Relaxed structures: I4/mmm In(101) on P-3m1 Hf2N2S(01-11)

11 cells of In(101) on 4 of Hf2N2S(01-11), with [31-3] along [10-1-1]; the film is strained by +1.5% and −4.7% in the plane and +3.0% along its normal. The learned potential PET-MAD placed the film on the substrate, for up to three pairs of terminations. DFT then relaxed up to 6 Å on each side of the interface, with the rest of the substrate held and the rest of the film rigid, and the same atoms of each slab alone.

The interface (Hf64In55N64S32), relaxed in r2SCAN+rVV10:
215
Lattice="5.3562 7.1024 0 -8.927 7.1024 0 0 0 48" pbc="T T F"
N -3.577 5.532 6.755
N -0.006 5.532 6.755
N 3.565 5.532 6.755
N -1.791 12.635 6.755
S 0.005 2.263 7.383
Hf -5.361 4.668 7.429
Hf -1.791 4.668 7.429
Hf 1.78 4.668 7.429
S -5.351 9.365 7.383
S -1.781 9.365 7.383
S 1.79 9.365 7.383
Hf -3.576 11.771 7.429
Hf -7.149 7.328 7.772
Hf -3.578 7.328 7.772
Hf -0.007 7.328 7.772
Hf 3.564 7.328 7.772
N -5.362 6.498 8.505
N -1.791 6.498 8.505
N 1.779 6.498 8.505
N -3.577 13.6 8.505
N -1.784 3.997 9.446
N 1.787 3.997 9.446
N -3.57 11.1 9.446
N 0.001 11.1 9.446
Hf -3.571 3.123 10.173
Hf 0 3.123 10.173
Hf -5.356 10.225 10.173
Hf -1.785 10.225 10.173
S -7.143 8.099 10.361
S -3.572 8.099 10.361
S -0.002 8.099 10.361
S 3.569 8.099 10.361
Hf -5.356 5.913 10.488
Hf -1.785 5.913 10.488
Hf 1.786 5.913 10.488
Hf -3.57 13.015 10.488
N -3.57 5.053 11.164
N 0.001 5.053 11.164
N 3.572 5.053 11.164
N -1.785 12.155 11.164
N 0 2.631 12.269
N -5.356 9.734 12.269
N -1.785 9.734 12.269
N 1.785 9.734 12.269
Hf -1.785 1.782 13.003
Hf -7.142 8.884 13.003
Hf -3.571 8.884 13.003
Hf 0 8.884 13.003
S -5.356 6.732 13.107
S -1.785 6.732 13.107
S 1.785 6.732 13.107
S -3.571 13.835 13.107
Hf -3.571 4.58 13.211
Hf 0 4.58 13.211
Hf -5.356 11.683 13.211
Hf -1.785 11.683 13.211
N -1.785 3.731 13.945
N 1.785 3.731 13.945
N -3.571 10.833 13.945
N 0 10.833 13.945
N -7.142 8.387 15.053
N -3.571 8.387 15.053
N 0 8.387 15.053
N 3.571 8.387 15.053
Hf 0 0.435 15.787
Hf -5.356 7.538 15.787
Hf -1.785 7.538 15.787
Hf 1.785 7.538 15.787
S -3.571 5.386 15.891
S 0 5.386 15.891
S 3.571 5.386 15.891
S -1.785 12.488 15.891
Hf -1.785 3.234 15.995
Hf 1.785 3.234 15.995
Hf -3.571 10.336 15.995
Hf 0 10.336 15.995
N 0 2.384 16.729
N -5.356 9.487 16.729
N -1.785 9.487 16.729
N 1.785 9.487 16.729
N -5.356 7.041 17.836
N -1.785 7.041 17.836
N 1.785 7.041 17.836
N -3.571 14.143 17.836
Hf -7.142 6.191 18.571
Hf -3.571 6.191 18.571
Hf 0 6.191 18.571
Hf 3.571 6.191 18.571
S -1.785 4.039 18.675
S 1.785 4.039 18.675
S -3.571 11.142 18.675
S 0 11.142 18.675
Hf 0 1.887 18.779
Hf -5.356 8.99 18.779
Hf -1.785 8.99 18.779
Hf 1.785 8.99 18.779
N -7.142 8.14 19.513
N -3.571 8.14 19.513
N 0 8.14 19.513
N 3.571 8.14 19.513
N -7.142 5.694 20.62
N -3.571 5.694 20.62
N 0 5.694 20.62
N 3.571 5.694 20.62
Hf -5.356 4.845 21.355
Hf -1.785 4.845 21.355
Hf 1.785 4.845 21.355
Hf -3.571 11.947 21.355
S 0 2.693 21.459
S -5.356 9.795 21.459
S -1.785 9.795 21.459
S 1.785 9.795 21.459
Hf -7.142 7.643 21.563
Hf -3.571 7.643 21.563
Hf 0 7.643 21.563
Hf 3.571 7.643 21.563
N -5.356 6.794 22.297
N -1.785 6.794 22.297
N 1.785 6.794 22.297
N -3.571 13.896 22.297
N -5.351 4.349 23.397
N -1.784 4.348 23.402
N 1.773 4.346 23.4
N -3.564 11.449 23.398
Hf -3.565 3.489 24.111
Hf -0.009 3.492 24.124
Hf -5.361 10.599 24.094
Hf -1.777 10.601 24.102
S -7.144 8.442 24.245
S -3.569 8.443 24.233
S 0.004 8.443 24.244
S 3.571 8.44 24.248
Hf -5.357 6.295 24.358
Hf -1.779 6.294 24.364
Hf 1.783 6.295 24.368
Hf -3.571 13.394 24.358
N -3.574 5.439 25.076
N -0.003 5.426 25.101
N 3.569 5.428 25.074
N -1.777 12.537 25.091
N -5.35 10.054 26.119
N -1.77 10.063 26.134
N -3.562 2.969 26.154
N -0.021 2.96 26.172
Hf -3.561 9.228 26.837
Hf -7.153 9.243 26.867
Hf 0.001 9.246 26.895
Hf -1.803 2.178 26.963
S -3.572 14.184 27.035
Hf -3.582 4.898 27.091
Hf 0.02 4.882 27.132
Hf 3.585 4.86 27.093
S -5.353 7.149 27.127
S -1.795 7.138 27.052
S 1.78 7.108 27.069
Hf -1.794 11.966 27.116
N 1.816 4.012 27.812
N -1.796 4.096 27.847
N -3.567 11.088 27.817
N -0.002 11.14 27.821
In 0.064 1.186 29.694
In 2.188 3.283 30.023
In -1.377 8.253 29.984
In 2.34 8.626 30.004
In -3.578 10.456 30.042
In -2.105 4.812 30.059
In -4.36 7.275 30.135
In 0.226 10.901 30.094
In 0.63 5.999 30.432
In 3.776 5.94 30.638
In -7.14 5.984 30.589
In 0.613 2.939 32.694
In -2.454 7.398 32.896
In 0.243 9.34 32.948
In 3.118 8.115 33.013
In -5.419 8.606 32.953
In -2.267 4.173 33.058
In -2.725 10.605 33.092
In -5.237 5.409 33.163
In -8.27 6.899 33.217
In 3.285 4.724 33.304
In 0.365 6.127 33.351
In -0.323 1.188 35.893
In -0.485 4.416 35.893
In -3.407 5.707 35.893
In 2.274 6.353 35.893
In -6.328 6.999 35.893
In -0.647 7.644 35.893
In -3.569 8.936 35.893
In 2.112 9.581 35.893
In -6.49 10.227 35.893
In -0.81 10.873 35.893
In -3.731 12.164 35.893
In -1.326 2.707 38.603
In -4.248 3.998 38.603
In 1.433 4.644 38.603
In -1.488 5.935 38.603
In 4.192 6.581 38.603
In -4.41 7.226 38.603
In 1.271 7.872 38.603
In -7.332 8.518 38.603
In -1.651 9.164 38.603
In -4.572 10.455 38.603
In -1.813 12.392 38.603
In 0.571 2.981 41.351
In -2.351 4.272 41.351
In 3.33 4.918 41.351
In -5.272 5.563 41.351
In 0.409 6.209 41.351
In -8.194 6.855 41.351
In -2.513 7.5 41.351
In 3.168 8.146 41.351
In -5.434 8.792 41.351
In 0.246 9.437 41.351
In -2.675 10.729 41.351

The strained slab of I4/mmm In(101) alone (In55), relaxed in r2SCAN+rVV10:
55
Lattice="5.3562 7.1024 0 -8.927 7.1024 0 0 0 24" pbc="T T F"
In -1.249 2.625 6.431
In -4.168 3.918 6.432
In 1.514 4.561 6.43
In -1.408 5.853 6.433
In 4.276 6.501 6.436
In -4.328 7.15 6.433
In 1.352 7.788 6.434
In -7.251 8.437 6.434
In -1.569 9.083 6.431
In -4.49 10.377 6.431
In -1.729 12.313 6.431
In 0.588 2.909 9.185
In -2.333 4.2 9.186
In 3.347 4.847 9.186
In -5.251 5.495 9.187
In 0.425 6.136 9.187
In -8.173 6.785 9.188
In -2.493 7.431 9.186
In 3.185 8.074 9.188
In -5.414 8.724 9.187
In 0.265 9.367 9.186
In -2.655 10.661 9.185
In -0.235 1.213 12.001
In -0.397 4.441 12.001
In -3.318 5.733 12.001
In 2.362 6.378 12.001
In -6.24 7.024 12.001
In -0.559 7.67 12.001
In -3.481 8.961 12.001
In 2.2 9.607 12.001
In -6.402 10.252 12.001
In -0.721 10.898 12.001
In -3.643 12.189 12.001
In -1.238 2.732 14.71
In -4.16 4.023 14.71
In 1.521 4.669 14.71
In -1.4 5.96 14.71
In 4.281 6.606 14.71
In -4.322 7.252 14.71
In 1.359 7.897 14.71
In -7.243 8.543 14.71
In -1.563 9.189 14.71
In -4.484 10.48 14.71
In -1.725 12.417 14.71
In 0.659 3.006 17.459
In -2.262 4.297 17.459
In 3.418 4.943 17.459
In -5.184 5.589 17.459
In 0.497 6.234 17.459
In -8.106 6.88 17.459
In -2.425 7.526 17.459
In 3.256 8.171 17.459
In -5.346 8.817 17.459
In 0.334 9.463 17.459
In -2.587 10.754 17.459
